Relaxed structures: amorphous Ta65Al35 oxide

A learned potential made each cell by melting and quenching, and DFT then relaxed it at 0 K.

A cell of the glass, with its volume free (Al11O69Ta21), relaxed in r2SCAN+rVV10:
101
Lattice="11.0721 0 0 0 11.0721 0 0 0 11.0721" pbc="T T T"
O 0.11 4.15 0.142
Ta 9.461 4.808 0.079
Ta 5.19 8.516 0.081
O 2.165 10.665 0.172
O 9.078 10.466 0.519
Ta 1.945 1.531 0.672
O 6.675 9.398 0.667
Ta 1.929 8.507 0.913
O 5.544 6.778 1.156
O 8.723 3.405 1.296
O 2.239 6.714 1.308
O 0.007 9.114 1.319
O 5.628 2.916 1.441
O 9.317 6.144 1.401
O 2.741 3.31 1.508
O 4.016 9.24 1.49
Ta 7.943 10.18 2.015
Al 2.374 5.06 2.072
O 7.483 0.989 2.172
O 3.951 0.942 2.288
O 1.225 1.491 2.417
Ta 7.338 2.89 2.392
O 6.952 5.055 2.5
O 8.245 8.268 2.503
Al 4.541 10.461 2.728
Ta 4.21 2.797 2.758
O 4.047 4.875 2.837
O 1.814 9.037 2.816
Al 5.363 6.094 2.856
Ta 8.319 6.406 2.982
O 1.061 4.951 3.121
Al 11.064 9.58 3.149
O 6.21 9.981 3.113
O 9.321 10.362 3.443
O 4.448 7.479 3.494
O 5.735 2.872 3.928
Al 3.064 8.45 3.867
O 9.462 5.523 4.104
O 6.638 6.837 4.069
O 8.125 2.964 4.163
O 10.707 8.167 4.208
O 0.6 10.873 4.205
Ta 1.193 1.549 4.319
Al 10.997 4.627 4.335
O 4.098 9.806 4.318
O 3.063 2.234 4.401
O 11.006 2.866 4.643
Ta 5.95 8.588 4.594
O 2.291 7.559 5.136
Al 8.709 10.42 5.151
O 7.408 0.53 5.276
O 7.618 9.039 5.293
Ta 6.902 2.245 5.477
O 0.379 5.604 5.788
Ta 0.357 7.605 5.797
O 5.096 2.075 6.191
O 5.029 8.104 6.155
O 1.78 0.954 6.254
O 2.229 3.762 6.263
O 9.907 10.899 6.353
Al 3.297 7.313 6.54
O 0.916 9.253 6.513
Ta 3.288 2.271 6.653
O 4.212 5.834 6.698
O 7.687 2.765 7.101
Al 1.44 5.066 7.118
O 9.995 7.632 7.078
Ta 0.385 10.919 7.374
O 1.69 6.863 7.555
O 8.571 5.166 7.749
O 7.188 7.478 7.67
Ta 5.437 6.763 7.852
O 3.77 3.496 8.118
O 0.289 1.581 8.244
O 3.785 7.889 8.17
O 3.594 1.006 8.256
O 6.096 5.024 8.269
Ta 8.886 6.904 8.355
O 0.675 4.359 8.47
O 2.048 9.954 8.568
Ta 7.535 3.787 8.706
Al 2.154 8.132 8.932
O 10.556 10.285 8.989
O 6.126 2.631 9.451
Ta 0.24 2.941 9.571
O 9.272 3.303 9.601
Ta 3.444 10.783 9.624
Ta 4.275 2.967 9.805
O 9.879 6.047 9.761
O 5.604 7.074 9.829
O 8.828 8.293 9.846
O 5.09 9.934 9.757
O 2.159 2.802 10.136
O 0.802 8.212 10.243
O 3.198 8.419 10.448
O 7.454 4.965 10.478
Ta 10.176 9.331 10.522
O 4.492 4.598 10.665
O 3.884 1.272 10.805
Al 5.876 5.634 10.882
O 0.26 1.46 10.992

A cell of the glass, with its volume free (Al11O69Ta21), relaxed in r2SCAN+rVV10:
101
Lattice="10.9157 0 0 0 10.9157 0 0 0 10.9157" pbc="T T T"
O 6.4 0.953 0.072
O 3.367 5.088 0.066
O 1.828 10.002 0.238
O 5.568 6.781 0.428
Ta 6.783 8.195 0.467
Al 7.493 4.178 0.733
Ta 1.745 5.568 0.686
Al 8.039 0.933 0.843
O 7.932 9.964 0.882
O 5.301 9.464 1.078
Ta 4.795 0.266 1.425
O 7.598 2.612 1.521
O 1.448 3.942 1.614
O 0.98 1.232 1.846
Ta 1.309 10.358 1.938
O 2.257 6.762 2.101
O 10.516 9.542 2.071
O 8.099 4.927 2.156
O 7.841 7.843 2.177
O 8.693 0.666 2.545
O 3.258 10.855 2.521
Ta 8.67 9.693 2.683
O 5.808 0.919 2.837
Al 8.575 6.391 3.024
O 10.289 2.741 3.068
Ta 1.388 2.819 3.098
O 3.458 2.867 3.19
Ta 8.456 2.879 3.279
O 10.249 6.17 3.327
O 1.846 9.238 3.571
O 4.763 7.94 3.735
Ta 3.105 7.089 3.849
O 6.336 3.924 3.9
O 3.773 5.417 3.911
O 7.064 9.683 3.939
O 9.379 8.49 4.174
O 1.231 4.23 4.284
O 1.886 1.208 4.41
O 7.372 6.574 4.389
Al 2.915 10.589 4.353
Ta 4.546 3.647 4.481
Al 6.398 8.091 4.483
O 7.749 1.749 4.615
O 8.82 4.267 4.643
Al 0.239 5.625 4.685
O 10.666 10.701 4.663
Ta 6.162 0.554 4.802
O 1.269 7.136 4.812
Ta 0.127 8.813 4.895
O 4.53 10.48 4.948
Al 7.185 4.96 5.154
O 5.157 2.08 5.429
O 10.602 2.608 5.778
Ta 0.533 1.033 5.902
O 5.555 5.237 5.948
O 2.033 9.84 5.872
O 3.509 7.167 5.982
O 3.373 3.894 6.081
Al 9.577 3.953 6.338
O 6.179 8.048 6.315
O 10.667 5.36 6.39
O 6.902 10.656 6.353
O 10.557 8.855 6.686
O 7.872 4.38 6.771
O 2.064 1.459 7.052
Ta 4.987 6.624 7.061
O 10.324 0.496 7.346
Ta 2.585 8.731 7.335
Ta 2.745 3.09 7.58
O 8.208 8.423 7.746
O 1.484 7.243 7.75
Ta 6.356 9.538 7.821
O 4.402 8.601 7.861
O 1.414 4.242 8.131
Ta 9.454 9.931 8.108
O 9.538 3.288 8.156
O 5.14 0.112 8.393
O 6.819 5.994 8.434
O 2.101 9.987 8.542
O 6.711 2.561 8.568
Ta 0.457 5.862 8.56
O 4.273 5.897 8.63
O 9.541 6.081 8.628
Ta 7.608 4.172 8.69
O 7.842 10.694 8.665
O 4.086 2.89 8.832
Al 8.137 7.101 8.875
Ta 5.319 1.536 9.513
O 6.361 8.716 9.545
O 0.883 1.581 9.572
O 10.479 9.834 9.611
Al 1.097 10.737 9.741
Ta 10.371 2.794 9.831
O 1.094 6.705 10.187
O 8.655 4.059 10.314
O 0.332 4.424 10.346
Al 4.903 5.563 10.272
O 6.188 4.329 10.426
O 8.247 7.325 10.572
O 9.359 1.542 10.742
O 3.958 1.214 10.881

A cell of the glass, with its volume free (Al12O68Ta20), relaxed in r2SCAN+rVV10:
100
Lattice="10.7079 0 0 0 10.7079 0 0 0 10.7079" pbc="T T T"
Al 4.828 3.657 0.032
O 4.641 1.778 0.109
O 6.495 4.286 0.125
O 7.728 9.521 0.061
O 8.996 4.921 0.689
O 2.567 10.388 0.689
Ta 6.391 8.409 0.946
O 0.234 7.586 0.985
Al 4.095 0.419 1.214
O 8.265 7.225 1.16
O 5.118 9.714 1.228
O 2.775 6.074 1.273
O 10.599 2.479 1.481
O 8.67 0.718 1.58
O 4.144 3.733 1.673
Ta 1.554 8.862 1.667
O 0.281 10.279 1.745
O 5.951 6.705 1.769
Ta 7.455 5.463 2.041
Al 2.94 4.765 2.442
O 6.315 1.371 2.545
Ta 10.357 1.112 2.747
O 3.783 1.285 2.678
O 1.18 4.646 2.73
O 7.159 9.19 2.719
Al 7.53 0.181 2.838
O 2.99 8.363 2.779
O 6.42 4.125 2.864
Ta 5.176 2.725 3.126
O 8.866 4.844 3.323
O 0.623 8.527 3.533
O 1.287 0.609 3.743
O 3.85 5.643 3.671
O 7.309 6.633 3.849
O 8.896 0.458 3.975
O 3.268 3.27 4.027
O 10.483 2.566 4.058
Al 3.754 7.377 4.05
Ta 0.047 4.408 4.199
Al 6.938 8.376 4.265
Ta 2.807 1.331 4.463
O 5.184 8.213 4.743
O 10.087 6.358 4.849
O 3.852 10.551 4.869
O 5.403 2.275 4.963
O 8.604 8.64 4.974
Ta 10.441 8.193 5.065
Al 3.14 4.88 5.165
O 6.721 10.153 5.17
Ta 8.125 5.538 5.278
O 1.426 4.532 5.414
O 2.879 6.764 5.513
O 6.701 4.386 5.608
Ta 8.398 0.014 5.929
O 9.368 4.188 5.915
O 10.334 10.05 6.104
O 2.35 1.707 6.229
Ta 4.93 9.681 6.223
O 7.967 1.785 6.374
O 4.25 4.233 6.406
Ta 5.854 3.053 6.687
O 7.855 6.661 6.727
O 0.636 7.913 6.804
Al 2.378 7.532 6.987
O 3.388 8.966 6.966
O 5.285 0.823 7.067
Al 9.075 3.081 7.293
O 6.048 8.568 7.326
O 10.499 1.996 7.411
O 8.396 9.901 7.627
Ta 1.593 2.192 7.95
O 2.216 3.883 7.947
O 7.342 3.508 7.966
Al 3.805 4.747 8.134
O 5.392 5.717 8.061
Ta 10.321 9.416 8.066
O 2.776 6.415 8.285
Ta 6.616 7.008 8.296
O 4.866 3.027 8.49
O 1.345 9.732 8.565
O 2.876 1.002 8.834
O 9.573 4.038 8.835
Ta 4.933 0.993 8.996
O 9.875 7.901 9.132
O 6.802 0.926 9.378
O 8.024 6.074 9.358
O 4.465 9.957 9.388
O 9.919 0.04 9.479
Al 7.81 4.192 9.598
Al 2.7 9.921 9.646
O 1.006 2.517 9.845
O 5.96 7.715 9.933
O 3.672 4.807 9.956
Ta 2.315 6.252 10.243
O 0.55 5.416 10.307
Ta 8.373 0.534 10.364
O 8.639 2.517 10.379
O 2.373 8.177 10.415
Ta 10.369 3.499 10.558
Ta 9.596 6.73 10.624

A cell of the glass, with its volume free (Al11O69Ta21), relaxed in r2SCAN+rVV10:
101
Lattice="11.028 0 0 0 11.028 0 0 0 11.028" pbc="T T T"
O 10.451 1.895 0.026
Al 3.624 2.069 0.052
Ta 10.481 6.482 0.234
O 8.357 10.503 0.349
O 4.748 3.27 0.615
O 6.979 8.097 0.773
O 0.47 10.677 0.847
Ta 2.203 5.776 0.881
Al 1.23 1.245 1.042
O 7.538 2.465 1.143
Al 6.77 9.792 1.254
O 3.021 1.067 1.412
Ta 9.331 2.237 1.546
O 9.108 6.659 1.581
O 0.504 6.233 1.751
O 3.144 7.12 1.778
O 7 4.953 1.947
O 5.301 10.447 1.904
Ta 5.967 3.359 1.999
O 2.45 4.322 2.049
O 9.605 3.977 2.075
O 0.45 1.985 2.445
O 9.085 0.885 2.793
O 5.589 1.762 2.93
Ta 4.159 0.398 2.963
Ta 8.622 5.47 2.967
O 2.997 9.826 2.963
O 7.272 9.644 3.124
O 4.835 4.196 3.386
Ta 2.977 8.049 3.472
O 4.933 8.13 3.725
O 1.059 8.185 3.652
O 2.831 2.08 3.91
Ta 3.059 4.308 3.91
Al 8.322 10.864 3.928
O 7.527 6.729 4.011
O 10.068 5.759 4.118
O 7.952 3.764 4.197
O 0.801 10.956 4.237
Ta 0.86 1.8 4.298
O 2.967 6.103 4.311
Ta 6.644 8.271 4.399
O 9.411 9.577 4.385
O 1.055 3.84 4.506
O 4.309 0.295 4.837
Ta 0.079 9.221 4.896
O 7.779 0.998 5.139
O 10.262 2.141 5.304
Al 0.007 5.008 5.312
Al 3.594 1.735 5.643
Ta 8.443 2.67 5.571
O 2.992 8.413 5.553
O 3.356 3.66 5.802
O 7.24 9.006 6.031
O 5.573 7.192 6.112
O 10.842 7.787 6.105
O 1.893 1.381 6.222
O 9.661 4.547 6.442
O 1.265 5.602 6.471
O 0.264 10.213 6.606
Ta 3.896 7.559 6.894
O 4.733 1.897 6.964
Al 2.555 4.536 7.083
O 7.404 2.966 7.179
Al 0.724 7.047 7.337
Al 6.76 7.994 7.389
Ta 1.294 0.219 7.667
O 3.777 5.723 7.694
O 7.642 6.428 7.82
O 4.97 8.671 8.03
O 3.068 10.673 7.991
O 6.159 0.028 8.149
Ta 9.141 5.284 8.138
O 2.143 7.799 8.086
Ta 5.96 2.232 8.263
O 1.715 3.768 8.394
O 10.566 6.415 8.469
O 0.325 1.505 8.569
O 9.709 3.693 9.02
O 5.312 3.803 8.965
O 7.468 8.678 8.968
O 9.376 10.756 9.022
Ta 4.523 10.356 9.233
Al 4.548 5.311 9.305
O 0.796 9.869 9.341
Ta 7.553 10.894 9.513
O 7.352 1.694 9.626
Ta 0.44 3.158 9.615
O 4.408 1.229 9.735
Al 1.941 8.548 9.696
O 5.757 6.463 9.814
O 8.737 5.858 10.191
Ta 7.361 7.238 10.242
O 3.422 9.267 10.263
O 3.243 5.361 10.412
Ta 10.276 10.104 10.597
O 6.007 10.208 10.562
O 1.89 2.328 10.741
O 0.434 4.803 10.733
O 1.22 7.319 10.696
O 9.827 8.299 10.699
